Relaxed surfaces of La3NS3 (Pnma)

Miller indices refer to the conventional cell with roughly a = 12.2 Å, b = 4.2 Å, c = 13.3 Å. A slab's termination, or an adsorbate's site, needn't be the most stable one. Unless it was free, the lattice is the bulk crystal's, which may come from another functional.

A (100) slab (12 La, 4 N and 12 S atoms), relaxed in r2SCAN:
28
Lattice="4.1631 0 0 0 13.272 0 0 0 27.5147" pbc="T T F"
S 1.041 10.563 7.743
La 3.122 8.468 8.057
S 1.041 6.6 8.851
La 3.122 11.676 9.543
S 3.122 1.465 9.766
N 3.122 9.32 10.092
La 3.122 4.565 10.211
La 1.041 8.662 11.197
N 1.041 3.986 11.282
S 1.041 11.82 11.589
La 1.041 1.645 11.682
S 3.122 6.588 12.36
La 1.041 4.869 13.431
S 3.122 2.678 13.5
S 1.041 9.314 14.015
La 3.122 11.505 14.084
S 1.041 13.224 15.155
La 3.122 8.281 15.833
S 3.122 5.184 15.925
N 3.122 10.622 16.232
La 3.122 2.026 16.317
La 1.041 11.201 17.304
N 1.041 2.684 17.423
S 1.041 8.101 17.749
La 1.041 5.04 17.971
S 3.122 13.236 18.664
La 1.041 1.832 19.458
S 3.122 3.927 19.772

A (001) slab (12 La, 4 N and 12 S atoms), relaxed in r2SCAN:
28
Lattice="4.1631 0 0 0 12.3246 0 0 0 28.9158" pbc="T T F"
S 1.041 10.772 7.98
S 1.041 7.163 9.335
La 3.122 9.61 9.406
La 3.122 5.275 9.552
La 1.041 0.38 9.995
S 1.041 3.308 10.229
N 3.122 11.767 10.598
N 3.122 5.544 11.768
S 1.041 9.515 11.784
La 1.041 6.7 12.473
La 3.122 3.361 12.627
La 3.122 11.164 12.816
S 1.041 0.988 13.04
S 1.041 4.411 14.382
S 3.122 7.913 14.534
S 3.122 11.336 15.876
La 1.041 1.161 16.1
La 1.041 8.964 16.289
La 3.122 5.625 16.443
S 3.122 2.809 17.132
N 1.041 6.781 17.147
N 1.041 0.557 18.318
S 3.122 9.017 18.687
La 3.122 11.944 18.921
La 1.041 7.05 19.364
La 1.041 2.715 19.509
S 3.122 5.161 19.581
S 3.122 1.553 20.935

A (101) slab (24 La, 8 N and 24 S atoms), relaxed in r2SCAN:
56
Lattice="4.1631 0 0 0 18.1119 0 0 0 34.2249" pbc="T T F"
S 1.041 1.607 7.743
La 3.122 3.581 8.526
S 3.122 12.59 8.722
La 3.122 0.218 9.358
S 1.041 5.053 9.79
La 1.041 13.845 10.02
N 3.122 2.236 10.328
La 3.122 10.875 11.029
S 1.041 17.583 11.153
S 1.041 8.573 11.325
N 1.041 12.064 11.426
La 1.041 2.493 11.625
La 3.122 6.592 11.722
S 3.122 14.549 12.052
S 1.041 4.914 13.214
La 1.041 12.969 13.539
La 3.122 16.95 13.648
S 3.122 1.839 13.815
N 3.122 7.352 13.948
S 3.122 10.962 14.038
La 1.041 8.593 14.321
N 1.041 17.25 14.875
La 3.122 5.375 15.165
S 3.122 14.379 15.535
La 1.041 1.291 15.782
La 1.041 15.934 16.849
S 1.041 6.543 16.856
S 1.041 9.951 16.913
S 3.122 17.887 17.312
S 3.122 3.182 17.369
La 3.122 11.903 17.376
La 3.122 8.435 18.443
S 1.041 13.458 18.69
La 1.041 4.35 19.06
N 3.122 10.587 19.35
La 3.122 1.133 19.904
S 1.041 16.876 20.187
N 1.041 2.374 20.277
S 1.041 7.887 20.41
La 1.041 10.888 20.577
La 3.122 14.869 20.686
S 3.122 4.812 21.011
S 1.041 13.288 22.173
La 1.041 3.133 22.503
La 3.122 7.232 22.6
N 3.122 15.773 22.799
S 3.122 1.153 22.9
S 3.122 10.254 23.072
La 1.041 16.962 23.196
N 1.041 7.489 23.897
La 3.122 13.993 24.205
S 3.122 4.672 24.435
La 1.041 9.507 24.867
S 1.041 15.247 25.503
La 1.041 6.145 25.699
S 3.122 8.118 26.481

A (102) slab (24 La, 8 N and 24 S atoms), relaxed in r2SCAN:
56
Lattice="4.1631 0 0 0 27.9952 0 0 0 31.5374" pbc="T T F"
S 3.122 1.425 8.143
La 1.041 3.072 8.882
S 3.122 4.63 10.465
N 1.041 1.946 10.842
La 3.122 0.657 10.878
S 3.122 9.982 10.862
S 1.041 18.667 10.941
La 3.122 20.811 10.957
S 1.041 22.605 11.572
La 3.122 7.299 11.706
S 1.041 26.54 11.851
La 1.041 3.525 12.51
N 1.041 7.846 12.69
La 1.041 10.3 12.67
La 3.122 17.937 12.891
La 3.122 24.811 12.853
N 3.122 20.166 13.142
S 3.122 1.726 13.64
S 3.122 12.561 13.842
S 3.122 5.342 14.092
La 1.041 20.883 14.235
N 3.122 26.24 14.7
La 1.041 27.599 14.705
S 3.122 9.271 14.757
S 1.041 23.663 14.79
La 1.041 7.304 14.941
S 1.041 17.824 14.877
La 1.041 13.995 15.07
La 3.122 24.851 16.467
La 3.122 3.547 16.596
S 3.122 15.184 16.747
S 3.122 21.023 16.66
S 1.041 1.58 16.78
La 3.122 11.248 16.833
N 1.041 12.606 16.837
La 3.122 17.964 17.302
S 1.041 5.51 17.446
S 1.041 26.285 17.695
S 1.041 9.125 17.897
N 1.041 18.68 18.395
La 1.041 20.91 18.646
La 1.041 14.036 18.685
N 3.122 3.006 18.847
La 3.122 0.551 18.867
La 3.122 7.327 19.028
S 3.122 12.306 19.686
La 1.041 3.553 19.832
S 3.122 16.241 19.966
La 1.041 18.036 20.581
S 3.122 20.18 20.596
S 1.041 0.869 20.675
N 3.122 8.905 20.695
La 1.041 10.195 20.659
S 1.041 6.222 21.072
La 3.122 7.78 22.655
S 1.041 9.427 23.394
